Relaxed surfaces of Cs6InGaSb4 (P21/m)

Miller indices refer to the conventional cell with roughly a = 17.7 Å, b = 6.5 Å, c = 10.6 Å, beta = 97.4°. A slab's termination, or an adsorbate's site, needn't be the most stable one. Unless it was free, the lattice is the bulk crystal's, which may come from another functional.

A (10-1) slab (24 Cs, 4 Ga, 4 In and 16 Sb atoms), relaxed in r2SCAN:
48
Lattice="6.5199 0 0 0 19.3728 0 0 0 34.1728" pbc="T T F"
Cs 4.89 9.358 8.461
Cs 1.63 19.132 8.554
Cs 1.63 4.256 9.04
Cs 4.89 14.043 8.995
Sb 1.63 11.216 9.389
Sb 4.89 1.58 9.592
Sb 4.89 6.078 10.493
Sb 1.63 15.947 10.712
Ga 4.89 3.513 11.25
In 1.63 13.182 11.253
Cs 1.63 8.282 11.958
Cs 4.89 17.943 12.111
Cs 1.63 1.569 12.638
Cs 4.89 11.337 12.748
In 4.89 6.2 13.285
Ga 1.63 15.849 13.361
Sb 4.89 3.449 13.934
Sb 1.63 13.271 14.09
Sb 1.63 17.804 14.988
Sb 4.89 8.25 15.053
Cs 1.63 5.591 15.404
Cs 4.89 15.299 15.438
Cs 4.89 0.114 16.367
Cs 1.63 9.872 16.445
Cs 4.89 4.952 17.728
Cs 1.63 14.71 17.806
Cs 1.63 18.898 18.735
Cs 4.89 9.232 18.769
Sb 1.63 6.573 19.12
Sb 4.89 16.393 19.185
Sb 4.89 1.552 20.082
Sb 1.63 11.375 20.238
Ga 4.89 18.348 20.812
In 1.63 8.624 20.888
Cs 1.63 3.487 21.425
Cs 4.89 13.254 21.535
Cs 1.63 16.253 22.062
Cs 4.89 6.542 22.215
In 4.89 1.641 22.92
Ga 1.63 11.31 22.923
Sb 4.89 18.25 23.461
Sb 1.63 8.745 23.68
Sb 1.63 13.243 24.581
Sb 4.89 3.608 24.784
Cs 4.89 10.568 25.133
Cs 1.63 0.781 25.177
Cs 4.89 15.064 25.619
Cs 1.63 5.466 25.712

A (101) slab (24 Cs, 4 Ga, 4 In and 16 Sb atoms), relaxed in r2SCAN:
48
Lattice="6.5199 0 0 0 21.7156 0 0 0 31.1378" pbc="T T F"
Cs 1.63 16.06 8.004
Cs 4.89 5.297 8.187
Cs 1.63 20.853 8.979
Cs 4.89 9.895 9.077
Sb 1.63 3.204 9.341
Sb 4.89 13.815 9.336
Sb 4.89 18.805 9.374
Sb 1.63 7.84 9.621
Cs 4.89 0.882 10.49
Cs 1.63 11.75 10.504
In 4.89 16.357 10.52
Ga 1.63 5.52 10.658
Ga 4.89 13.329 11.964
In 1.63 2.482 12.057
Cs 1.63 17.876 12.103
Cs 4.89 7.079 12.181
Sb 4.89 10.971 12.944
Sb 1.63 21.638 12.961
Sb 1.63 5.001 13.307
Sb 4.89 15.653 13.275
Cs 1.63 8.958 13.761
Cs 4.89 19.658 13.757
Cs 4.89 2.771 14.432
Cs 1.63 13.536 14.37
Cs 1.63 0.612 16.706
Cs 4.89 11.563 16.768
Cs 1.63 5.441 17.381
Cs 4.89 16.141 17.377
Sb 4.89 20.098 17.831
Sb 1.63 9.446 17.863
Sb 4.89 3.461 18.176
Sb 1.63 14.128 18.194
Cs 4.89 7.223 19.035
Cs 1.63 18.02 18.957
In 4.89 0.901 19.081
Ga 1.63 11.77 19.174
Ga 4.89 19.579 20.48
Cs 1.63 2.501 20.648
In 1.63 8.742 20.618
Cs 4.89 13.349 20.634
Sb 4.89 17.259 21.517
Sb 4.89 0.18 21.797
Sb 1.63 6.294 21.764
Sb 1.63 11.283 21.802
Cs 1.63 15.204 22.061
Cs 4.89 4.246 22.159
Cs 1.63 19.802 22.951
Cs 4.89 9.038 23.134

A (001) slab (12 Cs, 2 Ga, 2 In and 8 Sb atoms), relaxed in r2SCAN with the first 6 atoms held:
24
Lattice="6.5199 0 0 0 17.6421 0 0 0 26.0903" pbc="T T F"
Cs 4.89 11.017 12.563
Sb 1.63 13.523 12.634
Cs 4.89 15.924 12.643
Cs 1.63 3.082 13.447
Sb 4.89 5.484 13.456
Cs 1.63 7.989 13.527
Cs 4.89 11.426 7.877
Sb 1.63 13.955 8.332
Cs 4.89 16.332 8.327
Cs 4.89 7.202 9.948
Sb 1.63 9.252 9.854
In 1.63 11.928 10.272
Ga 1.63 15.295 10.595
Sb 1.63 0.196 10.807
Cs 4.89 2.176 11.415
Cs 1.63 16.83 14.675
Sb 4.89 1.168 15.284
Ga 4.89 3.711 15.495
In 4.89 7.079 15.818
Cs 1.63 11.804 16.143
Sb 4.89 9.754 16.237
Cs 1.63 2.674 17.763
Sb 4.89 5.051 17.759
Cs 1.63 7.58 18.214

A (011) slab (36 Cs, 6 Ga, 6 In and 24 Sb atoms), relaxed in r2SCAN:
72
Lattice="12.438 0 0 -1.9349 17.5357 0 0 0 32.264" pbc="T T F"
Cs 6.563 6.211 8.245
Cs -0.767 15.139 8.376
Cs 0.407 8.331 8.763
Cs 6.734 10.615 9.029
Cs 5.628 16.671 9.004
Cs 1.389 1.811 9.16
Sb 8.21 3.152 9.592
Sb 0.858 12.143 9.695
In 9.832 5.332 10.407
Sb 9.16 7.983 10.351
Sb 3.861 8.171 10.532
In 3.169 10.803 10.524
Ga 2.493 14.123 10.475
Sb 1.938 16.625 10.502
Ga 10.34 2.005 10.653
Sb 9.047 17.067 10.764
Sb 4.713 13.003 11.454
Sb 11.91 3.942 11.689
Cs 6.19 5.648 12.197
Cs -1.073 14.451 12.319
Cs -0.589 9.706 12.431
Cs 6.678 0.919 12.461
Cs 6.925 9.889 12.977
Cs 1.727 1.024 13.111
Cs 2.374 6.057 13.57
Cs 7.549 14.87 13.642
Cs 9.852 6.27 14.393
Cs 2.563 15.099 14.371
Cs 10.393 1.421 14.503
Cs 3.174 10.316 14.481
Sb 4.688 3.006 15.091
Sb 9.85 11.924 15.099
Sb 5.581 7.733 15.907
In 6.27 5.128 16.048
Sb -1.519 16.292 15.968
Ga -0.973 13.814 16.078
Ga 6.825 1.836 16.186
In -0.418 10.522 16.216
Sb 5.437 16.894 16.296
Sb 0.272 7.918 16.357
Sb 8.441 3.726 17.165
Sb 1.165 12.645 17.173
Cs 2.679 5.334 17.783
Cs 7.897 14.23 17.761
Cs 3.29 0.551 17.893
Cs 8.438 9.381 17.871
Cs 10.742 0.78 18.622
Cs 3.479 9.593 18.694
Cs 4.126 14.626 19.154
Cs 11.366 5.762 19.287
Cs 6.442 5.944 19.833
Cs -0.825 14.731 19.803
Cs 6.926 1.199 19.945
Cs -0.337 10.003 20.067
Sb 6.38 11.708 20.575
Sb 1.14 2.647 20.81
Sb 7.308 16.118 21.5
Ga 7.95 13.645 21.611
In 2.684 4.847 21.74
Sb 1.991 7.479 21.732
Ga 3.36 1.527 21.789
Sb 1.98 16.561 21.762
Sb 9.131 7.668 21.913
In 8.458 10.318 21.857
Sb 4.994 3.507 22.569
Sb 10.081 12.498 22.672
Cs 4.464 13.839 23.104
Cs 11.557 5.035 23.235
Cs -1.71 16.515 23.26
Cs 5.446 7.319 23.501
Cs 6.619 0.511 23.888
Cs -0.71 9.439 24.019
